Relaxed structures from a DFT study of an N vacancy near the interface of Si3N4 on the polar faces of GaN

They can include metastable forms and reference structures, such as a clean host or a free molecule. Learned potentials proposed many of the starting structures, and made any amorphous part.

A reaction's end (Ga75H22N145Si50, charge +2), relaxed in HSE06:
292
Lattice="11.4786 0 0 -0.4415 11.4701 0 -0.2932 -0.2245 23.9293" pbc="T T T"
H 7.423 10.42 0.028
N 10.188 1.219 0.447
N 0.055 6.623 0.518
N 9.202 4.408 0.689
N 6.122 4.958 0.746
N 7.037 1.968 0.795
N 3.862 2.688 0.835
N 0.78 3.563 0.845
N 10.571 9.639 0.815
N 1.737 0.431 0.895
N 3.078 5.768 0.869
N 8.327 7.348 0.917
N 5.271 8.066 0.938
N 2.182 8.85 0.914
N 4.371 11.149 0.947
N 7.463 10.413 1.031
Ga 8.767 2.504 1.284
Ga 0.438 1.674 1.383
Ga 5.719 3.148 1.429
Ga 10.973 4.877 1.428
Ga 1.803 7.02 1.387
Ga 10.163 7.838 1.359
Ga 0.872 10.184 1.446
Ga 9.279 10.972 1.382
Ga 6.577 0.295 1.505
Ga 2.607 4.079 1.474
Ga 7.849 5.553 1.457
Ga 4.757 6.235 1.477
Ga 3.398 0.915 1.572
Ga 7.032 8.613 1.566
Ga 3.925 9.349 1.571
N 8.818 2.506 3.283
N 10.984 4.834 3.341
N 10.123 7.845 3.314
N 9.248 10.939 3.335
N 6.572 0.202 3.445
N 0.372 1.741 3.352
N 5.673 3.252 3.378
N 2.59 3.998 3.412
N 7.884 5.547 3.372
N 4.829 6.306 3.418
N 1.708 7.083 3.368
N 0.834 10.127 3.405
N 3.488 0.957 3.485
N 7.021 8.615 3.461
N 3.933 9.361 3.473
Ga 1.69 0.452 4.036
Ga 10.112 1.243 4.021
Ga 7.037 2 3.996
Ga 0.82 3.51 4.011
Ga 9.227 4.273 3.991
Ga 6.122 5.02 4.041
Ga 3.032 5.801 4.01
Ga -0.038 6.6 4.03
Ga 8.367 7.332 4.022
Ga 10.552 9.64 4.007
Ga 7.481 10.425 4.039
Ga 3.92 2.746 4.068
Ga 5.254 8.077 4.085
Ga 2.137 8.856 4.055
Ga 4.375 11.16 4.095
N 9.224 4.277 5.938
N 1.695 0.46 5.995
N 10.104 1.228 5.976
N 7.02 1.992 5.955
N 3.915 2.751 6.006
N 0.819 3.512 5.962
N 6.128 5.03 5.974
N 3.03 5.805 5.964
N -0.059 6.584 5.971
N 8.354 7.344 5.958
N 5.243 8.093 6.01
N 2.139 8.875 5.995
N 10.54 9.646 5.958
N 7.469 10.412 5.98
N 4.359 11.163 6.03
Ga 6.576 0.21 6.618
Ga 3.458 0.968 6.64
Ga 0.388 1.737 6.643
Ga 8.775 2.498 6.602
Ga 5.686 3.246 6.614
Ga 2.583 4.026 6.616
Ga 10.988 4.791 6.597
Ga 7.896 5.556 6.571
Ga 4.794 6.298 6.609
Ga 1.718 7.085 6.606
Ga 10.11 7.876 6.612
Ga 7.019 8.623 6.591
Ga 3.907 9.371 6.625
Ga 0.818 10.151 6.642
Ga 9.229 10.912 6.627
N 10.993 4.793 8.547
N 7.885 5.572 8.505
N 1.716 7.09 8.543
N 7.004 8.629 8.53
N 6.555 0.197 8.576
N 3.452 0.971 8.596
N 0.393 1.731 8.613
N 8.762 2.5 8.552
N 5.673 3.24 8.561
N 2.578 4.021 8.569
N 4.792 6.292 8.553
N 10.11 7.907 8.559
N 3.897 9.361 8.563
N 0.82 10.155 8.611
N 9.22 10.913 8.584
Ga 9.205 4.306 9.129
Ga -0.056 6.604 9.139
Ga 8.338 7.358 9.128
Ga 5.241 8.087 9.137
Ga 10.089 1.231 9.2
Ga 6.996 1.979 9.199
Ga 3.901 2.758 9.217
Ga 0.831 3.519 9.241
Ga 6.134 5.023 9.154
Ga 3.014 5.805 9.192
Ga 2.138 8.86 9.219
Ga 7.449 10.399 9.191
Ga 4.327 11.144 9.177
Ga 1.712 0.449 9.29
Ga 10.548 9.68 9.287
N 8.339 7.385 11.045
N 10.062 1.246 11.141
N 9.188 4.345 11.053
N 6.139 4.994 11.102
N 3.001 5.808 11.135
N -0.073 6.639 11.06
N 5.248 8.059 11.074
N 4.281 11.097 11.123
N 6.985 1.958 11.171
N 3.894 2.767 11.182
N 0.817 3.532 11.236
N 2.143 8.833 11.176
N 7.43 10.396 11.16
N 1.729 0.439 11.293
N 10.553 9.746 11.324
Ga 10.948 4.87 11.639
Ga 6.484 0.148 11.724
Ga 8.768 2.567 11.686
Ga 7.864 5.63 11.708
Ga 4.794 6.265 11.673
Ga 10.083 7.902 11.735
Ga 6.996 8.595 11.704
Ga 3.926 9.281 11.733
Ga 3.51 0.975 11.82
Ga 0.345 1.721 11.848
Ga 5.672 3.235 11.767
Ga 1.665 7.05 11.793
Ga 2.586 4.063 11.897
Ga 9.124 11.002 11.851
Ga 0.926 10.103 11.989
H 0.187 1.526 13.393
H 3.942 1.192 13.482
N 8.925 2.957 13.537
N 6.074 -0.057 13.556
N 10.771 5.192 13.574
N 8.057 5.783 13.631
N 4.997 6.124 13.569
N 9.975 7.816 13.64
N 6.97 8.307 13.607
N 1.377 7.116 13.719
N 4.042 8.677 13.733
N 2.91 4.291 13.779
N 8.972 0.006 13.948
N 5.549 3.165 13.853
N 1.569 9.804 13.94
H -0.041 4.529 13.987
H 6.513 3.406 14.098
Si 9.127 4.577 14.062
Si 8.375 7.419 14.147
H 4.237 9.619 14.099
Si -0.24 6.82 14.238
Si 5.481 7.62 14.174
Si 4.513 4.68 14.296
H 0.422 2.66 14.416
Si 2.372 8.311 14.439
Si 5.488 1.314 14.482
H 9.279 10.984 14.479
Si 6.914 11.192 14.648
Si 8.783 1.719 14.68
N 0.533 3.375 15.141
N 7.189 1.394 15.249
Si 2.154 3.899 15.245
Si 0.864 10.582 15.209
N 1.484 0.789 15.489
N 10.637 10.636 15.622
N 9.178 4.317 15.729
N 3.362 2.727 15.805
N 4.608 0.469 15.906
N 10.042 1.823 15.899
N 5.685 7.663 15.894
N 8.43 7.856 15.868
N 4.636 4.89 16.021
N -0.408 6.743 15.99
N 6.573 10.239 16.027
Si 10.582 3.439 16.133
N 2.792 7.95 16.132
Si -0.151 0.787 16.229
Si 2.987 1.168 16.234
H 9.038 5.107 16.341
N 1.925 5.181 16.443
Si 7.009 8.613 16.442
H 6.571 2.183 16.747
Si 4.583 3.384 16.828
N 1.235 9.973 16.837
Si 9.791 7.545 16.855
Si 4.364 7.878 16.885
Si 5.144 10.855 16.915
Si 0.453 5.692 17.13
Si 3.425 5.354 17.207
Si -0.413 10.168 17.232
N 5.929 2.595 17.455
Si 2.456 9.069 17.475
N 4.173 9.534 17.485
N 11.035 4.161 17.591
H 6.808 6.044 17.821
N 2.546 1.274 17.886
N 10.239 8.894 17.869
N -0.19 0.275 17.964
H 1.732 0.725 18.136
N 9.411 6.406 18.066
N 4.082 6.643 18.111
N 3.616 3.915 18.184
N 6.981 8.8 18.184
H 8.997 2.094 18.267
N 6.494 0.135 18.36
N 0.578 6.668 18.554
Si 7.949 5.974 18.752
Si 5.992 1.708 18.907
Si 2.82 2.604 18.889
Si 7.198 10.4 18.925
Si 10.063 3.851 19.034
N 9.632 2.168 19.062
N 2.042 8.713 19.172
Si 10.325 0.649 19.399
N 8.397 4.448 19.351
Si 10.574 6.439 19.363
Si 10.051 9.258 19.54
N 8.862 10.654 19.479
Si 6.498 8.063 19.706
N 4.258 1.911 19.805
Si 4.264 6.141 19.808
Si 1.575 7.198 19.875
N 1.583 2.993 20.036
N 10.989 4.885 20.059
Si 1.741 10.135 20.123
N 5.43 4.809 20.175
N 2.563 5.804 20.229
N 7.515 6.825 20.222
N 6.57 2.515 20.307
N 9.922 7.745 20.283
N 0.004 9.925 20.308
N 4.913 7.736 20.362
N 6.495 9.737 20.373
N 3.591 10.386 20.395
N 2.107 0.352 20.485
Si 7.164 4.125 20.465
Si 1.204 4.613 20.609
Si 5.004 3.219 20.734
Si 3.766 0.532 20.813
H -0.314 10.663 20.941
Si 4.81 9.363 20.956
N 10.96 0.94 21.101
Si 1.113 1.593 21.067
Si 8.74 7.316 21.439
N 0.725 7.334 21.499
H 0.199 8.202 21.452
Si 7.349 10.049 21.901
N 8.356 0.232 22.194
N 7.362 4.327 22.193
N 4.516 3.473 22.344
N 0.812 4.792 22.309
N 9.579 5.991 22.328
N 8.244 8.699 22.261
N 4.088 0.814 22.445
Si 9.812 1.243 22.535
N 10.128 3.015 22.53
H 5.35 6.015 22.522
N 5.511 9.914 22.528
H 7.58 0.732 22.648
N 1.658 2.229 22.57
Si -0.126 6.208 22.636
Si 8.985 4.38 22.859
Si 5.748 4.656 22.937
Si 3.416 2.29 23.064
Si 0.392 3.332 23.063
Si 3.7 10.659 23.183
H 5.492 9.211 23.258
H 10.239 9.425 23.726
H 7.99 7.258 23.837
H 1.996 8.706 23.831
H 4.902 7.726 23.859
